Relaxed structures: P21 HfZrO4(001) [ferroelectric hafnia (100)] on I-42m Zr3GeO8(001)

1 cell of HfZrO4(001) on 1 of Zr3GeO8(001), with [010] along [100]; the film is strained by −0.6% and −1.0% in the plane and +0.8% along its normal. The learned potential PET-MAD placed the film on the substrate, for up to three pairs of terminations. DFT then relaxed up to 6 Å on each side of the interface, with the rest of the substrate held and the rest of the film rigid, and the same atoms of each slab alone.

The strained slab of P21 HfZrO4(001) [ferroelectric hafnia (100)] alone (8 Hf, 32 O and 8 Zr atoms), relaxed in r2SCAN+rVV10:
48
Lattice="5.0088 0 0 0 5.0088 0 0 0 34.56" pbc="T T F"
O 3.657 3.717 6.945
O 1.332 1.168 7.148
Hf 4.932 4.908 7.876
Hf 2.498 2.493 8.072
O 4.037 1.398 8.757
O 1.181 3.82 9.005
O 3.695 3.813 9.541
O 1.647 1.48 9.901
Zr 4.944 2.505 10.504
Zr 2.461 4.883 10.801
O 4.23 0.843 11.387
O 1.194 3.526 11.831
O 3.703 3.5 12.132
O 1.747 0.853 12.616
Hf 4.948 4.861 13.14
Hf 2.442 2.541 13.479
O 4.247 1.545 14.003
O 1.184 3.907 14.528
O 3.688 3.905 14.71
O 1.759 1.573 15.251
Zr 4.935 2.54 15.786
Zr 2.433 4.876 16.121
O 4.275 0.832 16.657
O 1.189 3.509 17.197
O 3.692 3.505 17.379
O 1.747 0.854 17.905
Hf 4.948 4.862 18.429
Hf 2.442 2.542 18.769
O 4.247 1.546 19.292
O 1.184 3.908 19.818
O 3.688 3.906 19.999
O 1.759 1.575 20.541
Zr 4.935 2.541 21.075
Zr 2.433 4.877 21.41
O 4.275 0.834 21.946
O 1.198 3.519 22.433
O 3.701 3.521 22.746
O 1.696 0.89 23.167
Hf 4.975 4.878 23.743
Hf 2.454 2.517 24.059
O 4.117 1.433 24.671
O 1.212 3.848 25.001
O 3.712 3.811 25.509
O 1.57 1.45 25.794
Zr 0.008 2.506 26.495
Zr 2.461 4.926 26.656
O 3.86 1.182 27.449
O 1.184 3.752 27.62

The interface (4 Ge, 8 Hf, 64 O and 20 Zr atoms), relaxed in r2SCAN+rVV10:
96
Lattice="5.0088 0 0 0 5.0088 0 0 0 56" pbc="T T F"
O 1.163 1.177 7.261
O 3.839 3.853 7.262
Zr 2.498 0.009 8.218
Zr 5.004 2.514 8.219
O 3.505 1.508 9.111
O 1.502 3.511 9.109
O 1.074 1.077 9.936
O 3.936 3.934 9.936
Ge 0 0 10.847
Zr 2.503 2.506 10.823
O 3.93 1.078 11.759
O 1.079 3.932 11.759
O 1.519 1.519 12.502
O 3.49 3.49 12.502
Zr 2.504 0 13.454
Zr 0 2.504 13.454
O 4.023 0.986 14.406
O 0.986 4.023 14.406
O 1.435 1.435 15.131
O 3.573 3.573 15.131
Zr 0 0 16.068
Ge 2.504 2.504 16.068
O 3.573 1.435 17.005
O 1.435 3.573 17.005
O 0.986 0.986 17.73
O 4.023 4.023 17.73
Zr 2.504 0 18.681
Zr 0 2.504 18.681
O 3.49 1.519 19.633
O 1.519 3.49 19.633
O 1.069 1.069 20.358
O 3.94 3.94 20.358
Ge 0 0 21.295
Zr 2.504 2.504 21.295
O 3.942 1.059 22.239
O 1.07 3.937 22.216
O 1.516 1.516 22.948
O 3.487 3.48 22.969
Zr 2.506 0.01 23.894
Zr 0 2.499 23.923
O 0.989 4.04 24.822
O 4.013 0.97 24.892
O 1.438 1.454 25.564
O 3.643 3.505 25.607
Ge 2.515 2.485 26.52
Zr 0.005 4.981 26.527
O 1.551 3.718 27.339
O 3.496 1.417 27.563
O 0.948 1.062 28.086
O 4.096 3.986 28.284
Hf 2.392 4.974 28.994
Hf 4.909 2.376 29.254
O 1.638 3.343 29.881
O 3.666 1 30.27
O 1.167 0.993 30.617
O 4.181 3.349 31.021
Zr 2.4 2.333 31.63
Zr 4.917 5.005 31.939
O 1.716 4.029 32.497
O 3.671 1.351 32.998
O 1.163 1.364 33.231
O 4.219 4.006 33.737
Hf 2.411 5.007 34.26
Hf 4.914 2.318 34.6
O 1.71 3.314 35.123
O 3.656 0.952 35.649
O 1.151 0.955 35.83
O 4.231 3.286 36.372
Zr 2.398 2.319 36.907
Zr 4.905 4.992 37.242
O 1.738 4.027 37.778
O 3.661 1.35 38.318
O 1.156 1.354 38.5
O 4.219 4.005 39.026
Hf 2.411 5.006 39.55
Hf 4.914 2.317 39.89
O 1.71 3.313 40.413
O 3.656 0.951 40.939
O 1.151 0.953 41.12
O 4.231 3.285 41.662
Zr 2.398 2.318 42.196
Zr 4.905 4.991 42.531
O 1.738 4.026 43.067
O 3.67 1.34 43.554
O 1.164 1.339 43.867
O 4.168 3.97 44.287
Hf 2.438 4.99 44.864
Hf 4.926 2.342 45.18
O 1.581 3.426 45.792
O 3.685 1.011 46.122
O 1.175 1.049 46.63
O 4.042 3.409 46.915
Zr 2.48 2.353 47.616
Zr 4.933 4.942 47.777
O 1.323 3.677 48.57
O 3.657 1.108 48.741

The interface (4 Ge, 8 Hf, 64 O and 20 Zr atoms), relaxed in r2SCAN+rVV10:
96
Lattice="5.0088 0 0 0 5.0088 0 0 0 56" pbc="T T F"
O 1.334 1.342 7.273
O 3.663 3.671 7.272
Ge 2.499 2.505 7.978
Zr 5.003 0.002 8.209
O 3.58 1.425 8.94
O 1.418 3.585 8.941
O 0.961 0.966 9.875
O 4.038 4.044 9.874
Zr 2.501 0.003 10.765
Zr 5.007 2.507 10.764
O 3.478 1.532 11.695
O 1.53 3.48 11.694
O 1.069 1.069 12.457
O 3.94 3.94 12.457
Ge 0 0 13.394
Zr 2.504 2.504 13.394
O 3.94 1.069 14.331
O 1.069 3.94 14.331
O 1.519 1.519 15.056
O 3.49 3.49 15.056
Zr 2.504 0 16.008
Zr 0 2.504 16.008
O 4.023 0.986 16.959
O 0.986 4.023 16.959
O 1.435 1.435 17.684
O 3.573 3.573 17.684
Zr 0 0 18.621
Ge 2.504 2.504 18.621
O 3.573 1.435 19.558
O 1.435 3.573 19.558
O 0.986 0.986 20.283
O 4.023 4.023 20.283
Zr 2.504 0 21.235
Zr 0 2.504 21.235
O 3.482 1.533 22.161
O 1.507 3.491 22.21
O 1.098 1.038 22.925
O 3.94 3.951 22.895
Ge 5.004 5.003 23.843
Zr 2.502 2.491 23.851
O 4.002 1.17 24.698
O 1.004 3.95 24.87
O 3.457 3.555 25.424
O 1.577 1.515 25.592
Zr 4.92 2.506 26.353
Zr 2.439 4.932 26.562
O 4.156 0.881 27.248
O 1.195 3.566 27.612
O 3.703 3.547 27.981
O 1.673 0.92 28.344
Zr 4.939 4.882 28.987
Zr 2.439 2.544 29.284
O 4.228 1.556 29.86
O 1.199 3.891 30.343
O 3.699 3.906 30.597
O 1.721 1.525 31.066
Hf 4.942 2.539 31.616
Hf 2.442 4.869 31.954
O 4.24 0.862 32.489
O 1.189 3.504 32.991
O 3.695 3.508 33.2
O 1.764 0.831 33.727
Zr 4.939 4.873 34.262
Zr 2.438 2.537 34.597
O 4.279 1.572 35.133
O 1.194 3.904 35.673
O 3.697 3.908 35.856
O 1.751 1.55 36.382
Hf 4.952 2.551 36.905
Hf 2.446 4.871 37.245
O 4.251 0.858 37.768
O 1.188 3.505 38.294
O 3.692 3.507 38.475
O 1.764 0.83 39.017
Zr 4.939 4.872 39.551
Zr 2.438 2.536 39.887
O 4.279 1.571 40.422
O 1.194 3.903 40.963
O 3.697 3.907 41.145
O 1.751 1.549 41.671
Hf 4.952 2.55 42.195
Hf 2.446 4.869 42.535
O 4.251 0.857 43.058
O 1.203 3.509 43.54
O 3.703 3.527 43.842
O 1.72 0.856 44.285
Zr 4.966 4.887 44.872
Zr 2.442 2.513 45.17
O 4.141 1.473 45.784
O 1.191 3.819 46.134
O 3.692 3.82 46.67
O 1.54 1.409 46.924
Hf 5.005 2.496 47.606
Hf 2.438 4.914 47.801
O 3.838 1.17 48.545
O 1.159 3.722 48.733

The strained slab of P21 HfZrO4(001) [ferroelectric hafnia (100)] alone (8 Hf, 32 O and 8 Zr atoms), relaxed in r2SCAN+rVV10:
48
Lattice="5.0088 0 0 0 5.0088 0 0 0 34.56" pbc="T T F"
O 3.68 3.751 6.944
O 1.36 1.174 7.127
Zr 4.951 4.931 7.9
Zr 2.506 2.512 8.064
O 4.066 1.453 8.769
O 1.189 3.81 9.044
O 3.702 3.849 9.561
O 1.613 1.44 9.898
Hf 4.949 2.519 10.498
Hf 2.462 4.884 10.82
O 4.197 0.888 11.393
O 1.189 3.523 11.813
O 3.699 3.518 12.127
O 1.76 0.836 12.615
Zr 4.936 4.878 13.149
Zr 2.434 2.542 13.485
O 4.276 1.577 14.02
O 1.19 3.909 14.561
O 3.693 3.913 14.743
O 1.748 1.555 15.269
Hf 4.949 2.556 15.793
Hf 2.443 4.875 16.133
O 4.248 0.863 16.656
O 1.185 3.51 17.181
O 3.689 3.512 17.363
O 1.76 0.835 17.904
Zr 4.936 4.877 18.439
Zr 2.434 2.541 18.774
O 4.276 1.576 19.31
O 1.19 3.908 19.85
O 3.693 3.912 20.032
O 1.748 1.554 20.558
Hf 4.949 2.555 21.082
Hf 2.443 4.874 21.422
O 4.248 0.862 21.945
O 1.2 3.514 22.427
O 3.7 3.532 22.729
O 1.716 0.86 23.172
Zr 4.963 4.892 23.76
Zr 2.439 2.518 24.057
O 4.137 1.478 24.671
O 1.187 3.824 25.022
O 3.689 3.825 25.558
O 1.536 1.414 25.811
Hf 5.001 2.501 26.494
Hf 2.434 4.919 26.688
O 3.834 1.175 27.432
O 1.156 3.727 27.62
